Relaxed surfaces of Fe2AlGe2 (P-4c2)

Miller indices refer to the conventional cell with roughly a = 5.6 Å, c = 9.0 Å. A slab's termination, or an adsorbate's site, needn't be the most stable one. Unless it was free, the lattice is the bulk crystal's, which may come from another functional.

A (102) slab (12 Al, 24 Fe and 24 Ge atoms, net moment 2.1 μB), relaxed in r2SCAN with the first 24 atoms held:
60
Lattice="5.6462 0 0 0 14.4379 0 0 0 24.4529" pbc="T T F"
Ge 3.78 6.085 10.347
Ge 1.866 13.304 10.347
Al 4.679 3.448 10.588
Al 0.967 10.667 10.588
Ge 4.4 0.341 11.204
Ge 1.247 7.56 11.204
Fe 2.823 1.996 11.745
Fe 0 5.605 11.745
Fe 2.823 9.215 11.745
Fe 0 12.824 11.745
Ge 1.866 4.135 11.9
Ge 3.78 11.354 11.9
Fe 2.823 6.266 12.574
Fe 2.823 13.485 12.574
Fe 0 2.737 12.674
Fe 0 9.955 12.674
Al 0.967 0.544 12.901
Al 4.679 7.763 12.901
Ge 4.4 4.641 13.529
Ge 1.247 11.86 13.529
Ge 3.78 1.669 13.865
Ge 1.866 8.888 13.865
Al 0.967 6.251 14.106
Al 4.679 13.47 14.106
Al 1.549 1.091 7.605
Al 4.097 8.31 7.605
Ge 4.575 4.839 7.8
Ge 1.071 12.058 7.8
Ge 4.012 1.093 8.014
Ge 1.634 8.311 8.014
Fe 2.769 6.242 8.174
Fe 2.877 13.461 8.174
Fe 5.628 2.79 8.337
Fe 0.018 10.009 8.337
Fe 2.871 3.21 8.803
Fe 2.775 10.429 8.803
Fe 5.606 7.038 9.104
Fe 0.04 14.257 9.104
Al 1.051 4.883 9.389
Al 4.595 12.102 9.389
Ge 1.158 1.807 10.173
Ge 4.488 9.026 10.173
Ge 1.32 3.174 14.533
Ge 4.326 10.393 14.533
Fe 5.604 1.2 15.309
Fe 0.042 8.419 15.309
Fe 2.764 4.872 15.385
Ge 3.839 6.951 15.375
Fe 2.882 12.091 15.385
Ge 1.807 14.17 15.375
Fe 2.684 1.911 16.062
Al 4.618 3.384 16.112
Fe 2.962 9.13 16.062
Al 1.028 10.603 16.112
Fe 0.049 5.567 16.232
Fe 5.597 12.786 16.232
Ge 4.02 0.008 16.786
Ge 1.626 7.227 16.786
Ge 1.35 3.673 17.131
Ge 4.296 10.892 17.131

A (102) slab (12 Al, 24 Fe and 24 Ge atoms, net moment 3.2 μB), relaxed in r2SCAN with the first 26 atoms held:
60
Lattice="5.6462 0 0 0 14.4379 0 0 0 24.6945" pbc="T T F"
Ge 4.4 0.225 10.252
Ge 1.247 7.444 10.252
Ge 1.866 4.472 10.588
Ge 3.78 11.691 10.588
Al 0.967 1.834 10.83
Al 4.679 9.053 10.83
Ge 4.4 5.947 11.445
Ge 1.247 13.166 11.445
Fe 2.823 0.383 11.986
Fe 0 3.992 11.986
Fe 2.823 7.601 11.986
Fe 0 11.211 11.986
Ge 3.78 2.522 12.142
Ge 1.866 9.741 12.142
Fe 2.823 4.653 12.816
Fe 2.823 11.872 12.816
Fe 0 1.123 12.916
Fe 0 8.342 12.916
Al 0.967 6.15 13.143
Al 4.679 13.369 13.143
Ge 1.247 3.028 13.77
Ge 4.4 10.247 13.77
Ge 1.866 0.056 14.106
Ge 3.78 7.275 14.106
Al 4.679 4.637 14.348
Al 0.967 11.856 14.348
Ge 4.141 2.86 7.257
Al 1.536 6.69 7.692
Al 4.062 13.996 7.687
Ge 4.537 10.527 8.03
Ge 0.986 3.331 8.11
Fe 2.864 4.623 8.363
Ge 3.945 6.734 8.368
Fe 2.756 11.97 8.436
Ge 1.634 14.095 8.353
Fe 5.56 1.269 8.481
Fe 5.626 8.431 8.505
Fe 2.752 1.758 9.04
Fe 2.883 8.899 9.013
Fe 0.067 5.432 9.263
Fe 5.562 12.678 9.259
Al 1.037 10.529 9.607
Al 4.511 3.383 9.811
Ge 1.355 8.728 14.766
Ge 4.589 1.752 15.246
Fe 0.064 13.977 15.502
Ge 1.776 5.35 15.614
Fe 5.582 6.81 15.58
Fe 2.762 10.455 15.614
Ge 3.855 12.52 15.599
Fe 2.887 3.318 15.682
Fe 3.026 0.228 16.236
Fe 2.714 7.498 16.346
Al 4.636 9.015 16.306
Al 1.16 1.685 16.427
Fe 0 3.844 16.377
Fe 0.081 11.19 16.487
Ge 4.008 5.43 16.953
Ge 1.641 12.884 17.055
Ge 1.349 9.293 17.365

A (113) slab (20 Al, 40 Fe and 40 Ge atoms, net moment 2.5 μB), relaxed in r2SCAN with the first 35 atoms held:
100
Lattice="7.985 0 0 3.9925 14.9797 0 0 0 25.7778" pbc="T T F"
Fe 5.989 0.468 11.017
Fe 3.993 13.138 11.266
Fe 9.981 10.828 11.515
Fe 3.993 8.595 11.865
Al 7.985 12.045 12.087
Fe 1.996 6.362 12.216
Ge 6.193 9.422 12.238
Ge 5.784 14.362 12.166
Ge 7.547 6.685 12.306
Ge 4.43 1.746 12.378
Al 1.367 4.052 12.465
Fe 3.993 4.052 12.465
Al 6.618 4.052 12.465
Ge 7.547 1.419 12.624
Ge 4.43 6.358 12.552
Fe 1.996 1.742 12.714
Ge 10.186 13.661 12.692
Ge 9.777 8.722 12.764
Al 3.993 11.039 12.843
Fe 7.985 14.489 13.064
Fe 5.989 12.256 13.415
Fe 7.985 9.946 13.664
Fe 5.989 7.636 13.912
Fe 7.985 5.403 14.263
Al 3.993 8.852 14.485
Fe 5.989 3.17 14.614
Ge 2.201 6.23 14.635
Ge 9.777 11.169 14.564
Ge 3.555 3.493 14.704
Ge 4.43 13.533 14.776
Al 2.625 0.86 14.863
Al 5.36 0.86 14.863
Fe 7.985 0.86 14.863
Ge 8.423 3.166 14.95
Ge 7.547 13.206 15.021
Ge 4.615 12.642 6.808
Ge 8.024 13.321 7.434
Fe 4.19 14.918 7.391
Ge 2.219 1.149 7.549
Fe 10.339 12.885 7.532
Fe 3.922 10.49 7.595
Ge 9.441 5.854 7.776
Ge 4.439 8.236 7.806
Ge 7.583 8.604 7.825
Fe 9.975 8.144 7.881
Al 6.325 11.119 7.853
Ge 6.302 6.019 8.025
Al 9.507 10.595 8.03
Ge 5.956 0.333 8.114
Al 4.536 3.667 8.172
Al 7.93 2.298 8.284
Fe 3.878 5.997 8.328
Fe 2.059 3.635 8.59
Fe 6.052 13.81 8.721
Fe 4.046 1.374 8.905
Fe 8.001 11.865 9.487
Fe 6.013 9.533 9.671
Al 0.221 0.221 9.936
Fe 7.885 7.196 9.857
Ge 10.117 12.868 9.927
Ge 3.676 10.118 9.99
Ge 8.455 4.922 10.077
Al 2.505 7.489 10.126
Ge 5.677 2.627 10.174
Fe 5.933 4.965 10.238
Al 5.306 7.3 10.218
Ge 8.339 9.553 10.334
Ge 2.349 2.091 10.394
Ge 3.327 4.903 10.37
Al 7.892 14.315 10.409
Ge 5.836 11.91 10.494
Fe 8.005 2.718 10.693
Ge 6.21 10.428 15.041
Al 8.105 7.954 15.088
Ge 5.741 5.519 15.175
Fe 10.02 13.574 15.266
Fe 4.008 11.241 15.461
Fe 3.946 6.907 16.141
Fe 1.972 4.392 16.2
Fe 10.048 9.319 16.208
Fe 3.906 2.281 16.749
Ge 5.918 8.049 16.753
Fe 6.314 1.624 16.938
Al 8.41 6.003 16.935
Fe 6.019 14.963 17.043
Fe 7.546 3.723 17.128
Al 5.396 12.574 17.113
Al 10.352 12.092 17.155
Ge 11.579 14.576 17.158
Ge 1.53 2.323 17.344
Fe 7.894 12.688 17.334
Fe 6.315 10.344 17.436
Ge 8.52 14.955 17.351
Al 3.65 4.974 17.642
Fe 8.143 8.299 17.642
Ge 3.996 9.904 17.601
Fe 6.013 5.784 17.694
Ge 2.446 7.522 17.938
Ge 8.582 10.551 18.136
Ge 5.517 3.457 18.35

A (101) slab (12 Al, 24 Fe and 24 Ge atoms, net moment 2.6 μB), relaxed in r2SCAN with the first 20 atoms held:
60
Lattice="5.6462 0 0 0 10.6213 0 0 0 27.8928" pbc="T T F"
Fe 0 9.03 11.852
Ge 1.247 0.489 12.028
Al 4.679 2.199 12.04
Fe 0 4.618 12.416
Al 4.679 7.037 12.793
Ge 1.866 3.283 13.05
Fe 2.823 5.517 12.98
Ge 1.866 8.418 13.329
Fe 2.823 1.212 13.612
Ge 4.4 10.093 13.649
Fe 0 2.219 14.244
Ge 4.4 4.299 14.419
Al 0.967 6.009 14.431
Fe 0 8.428 14.807
Al 0.967 0.226 15.184
Ge 3.78 7.092 15.441
Fe 2.823 9.326 15.371
Ge 3.78 1.606 15.72
Ge 1.247 3.282 16.04
Fe 2.823 5.022 16.003
Ge 1.594 9.956 7.139
Al 4.241 6.122 7.667
Ge 0.432 3.691 7.786
Fe 0.286 7.933 7.83
Fe 3.083 8.427 8.214
Al 4.802 10.165 8.158
Fe 1.671 1.483 8.41
Ge 4.167 2.125 8.614
Fe 2.741 4.075 8.788
Ge 1.983 6.44 8.761
Fe 0.026 5.334 9.441
Al 1.334 9.457 9.762
Ge 4.77 7.615 9.926
Fe 5.606 0.922 10.061
Al 0.888 3.292 10.439
Fe 2.764 1.752 10.586
Ge 3.787 4.552 10.895
Ge 3.784 10.203 10.861
Fe 2.848 8.022 11.213
Ge 1.216 6.339 11.362
Fe 0.039 5.932 16.617
Ge 1.338 7.959 16.713
Al 4.745 9.74 16.857
Fe 0.026 1.544 17.231
Al 4.642 3.924 17.43
Ge 1.993 0.204 17.562
Fe 2.734 2.536 17.874
Ge 4.116 6.805 18.117
Ge 1.819 5.058 18.193
Fe 2.898 8.818 18.411
Ge 4.26 1.014 19.106
Fe 0.196 9.868 19.122
Al 0.637 2.946 19.33
Al 0.974 7.525 19.302
Fe 5.473 5.326 19.536
Ge 3.61 3.82 20.02
Fe 2.962 6.247 20.106
Fe 2.443 1.739 20.478
Ge 4.335 8.311 20.454
Ge 2.283 9.961 20.474

A (001) slab (16 Al, 32 Fe and 32 Ge atoms, net moment 2.7 μB), relaxed in r2SCAN with the first 46 atoms held:
80
Lattice="7.985 0 0 0 7.985 0 0 0 32.1323" pbc="T T F"
Fe 3.993 0 11.568
Al 0 1.367 11.568
Al 3.993 2.625 11.568
Fe 0 3.993 11.568
Al 3.993 5.36 11.568
Al 0 6.618 11.568
Fe 5.989 1.996 12.756
Fe 1.996 5.989 12.756
Ge 2.201 0.438 13.023
Ge 1.792 3.555 13.023
Ge 6.193 4.43 13.023
Ge 5.784 7.547 13.023
Fe 0 0 13.817
Fe 3.993 3.993 13.817
Ge 4.43 1.792 14.612
Ge 7.547 2.201 14.612
Ge 0.438 5.784 14.612
Ge 3.555 6.193 14.612
Fe 1.996 1.996 14.878
Fe 5.989 5.989 14.878
Al 1.367 0 16.066
Fe 3.993 0 16.066
Al 6.618 0 16.066
Fe 0 3.993 16.066
Al 2.625 3.993 16.066
Al 5.36 3.993 16.066
Fe 5.989 1.996 17.255
Fe 1.996 5.989 17.255
Ge 3.555 1.792 17.521
Ge 0.438 2.201 17.521
Ge 7.547 5.784 17.521
Ge 4.43 6.193 17.521
Fe 0 0 18.315
Fe 3.993 3.993 18.315
Ge 5.784 0.438 19.11
Ge 6.193 3.555 19.11
Ge 1.792 4.43 19.11
Ge 2.201 7.547 19.11
Fe 1.996 1.996 19.376
Fe 5.989 5.989 19.376
Fe 3.993 0 20.564
Al 0 1.367 20.564
Al 3.993 2.625 20.564
Fe 0 3.993 20.564
Al 3.993 5.36 20.564
Al 0 6.618 20.564
Al 1.78 0.413 7.715
Al 6.205 7.572 7.715
Ge 3.492 2.156 7.861
Ge 4.493 5.829 7.861
Fe 5.814 1.923 8.39
Fe 2.171 6.062 8.39
Ge 0.152 2.387 8.653
Ge 7.833 5.598 8.653
Fe 3.993 0 9.056
Fe 0 0 9.343
Fe 3.993 3.993 9.316
Fe 2.056 1.94 10.063
Fe 5.929 6.045 10.063
Ge 6.141 3.603 10.169
Ge 1.844 4.382 10.169
Ge 5.923 0.567 10.39
Ge 2.062 7.418 10.39
Ge 1.93 3.425 21.742
Ge 6.055 4.56 21.742
Ge 2.148 0.389 21.963
Ge 5.837 7.596 21.963
Fe 6.049 2.052 22.069
Fe 1.936 5.933 22.069
Fe 0 0 22.816
Fe 3.993 3.993 22.789
Fe 0 3.993 23.076
Ge 4.144 1.606 23.479
Ge 3.841 6.379 23.479
Fe 1.821 2.07 23.742
Fe 6.164 5.915 23.742
Ge 7.484 1.836 24.272
Ge 0.501 6.149 24.272
Al 5.773 3.579 24.417
Al 2.212 4.406 24.417

A (112) slab (16 Al, 32 Fe and 32 Ge atoms, net moment 0.9 μB), relaxed in r2SCAN:
80
Lattice="7.985 0 0 0 12.0288 0 0 0 26.0838" pbc="T T F"
Ge 2.088 1.157 7.443
Ge 0.516 9.682 7.405
Fe 0.058 11.997 7.465
Ge 4.001 10.393 7.748
Al 7.731 2.414 7.897
Fe 1.962 3.664 7.971
Fe 6.286 9.992 8.216
Ge 5.866 0.427 8.31
Fe 7.713 7.603 8.436
Al 5.15 7.826 8.475
Fe 3.909 1.692 8.742
Ge 0.269 5.29 8.674
Al 2.195 8.405 8.748
Fe 2.021 11.137 8.955
Ge 3.229 5.617 9.064
Fe 5.794 5.607 9.234
Ge 5.517 3.27 9.543
Al 0.349 0.833 9.939
Fe 4.042 9.439 10.046
Fe 7.931 3.392 10.104
Ge 2.377 2.867 10.156
Ge 6.033 10.642 10.519
Al 3.754 0.048 10.609
Fe 5.995 1.179 10.824
Fe 2.158 7.229 10.791
Ge 7.779 7.84 10.848
Ge 4.65 7.284 11.001
Ge 1.999 9.695 11.213
Al 1.305 5.1 11.346
Fe 3.934 4.956 11.382
Al 6.602 5.172 11.461
Fe 0.113 11.041 11.603
Ge 4.609 2.778 12.162
Ge 7.375 2.685 12.319
Fe 6.08 8.836 12.26
Fe 1.928 2.981 12.434
Ge 1.712 0.581 12.472
Al 4.174 10.245 12.643
Ge 6.408 0.094 12.963
Fe 0.029 6.735 12.981
Fe 4.021 0.707 13.103
Ge 2.415 7.348 13.121
Al 0.182 9.226 13.441
Fe 5.92 4.461 13.649
Ge 5.705 6.861 13.611
Ge 3.382 4.757 13.765
Fe 2.088 10.635 13.824
Ge 0.616 4.664 13.921
Fe 4.106 8.43 14.481
Al 2.61 2.27 14.622
Al 5.297 2.342 14.737
Fe 7.927 2.486 14.701
Ge 5.991 9.776 14.871
Ge 0.657 0.158 15.083
Ge 3.787 11.631 15.236
Fe 6.151 0.213 15.293
Fe 2.003 6.263 15.26
Al 7.747 7.393 15.475
Ge 2.04 8.828 15.565
Ge 6.37 4.575 15.928
Fe 3.939 4.05 15.98
Fe 0.05 10.031 16.038
Al 4.341 6.609 16.145
Ge 1.525 4.172 16.541
Fe 1.801 1.835 16.85
Ge 7.221 1.825 17.02
Fe 6.013 8.334 17.129
Fe 7.902 5.75 17.342
Al 6.187 11.066 17.336
Ge 4.261 2.151 17.409
Al 1.157 11.645 17.608
Fe 3.72 11.868 17.647
Ge 1.873 7.015 17.774
Fe 2.294 9.479 17.868
Fe 5.955 3.778 18.112
Al 3.739 5.027 18.186
Ge 0.008 9.077 18.336
Ge 6.08 6.285 18.64
Fe 4.05 7.474 18.619
Ge 4.509 9.788 18.679
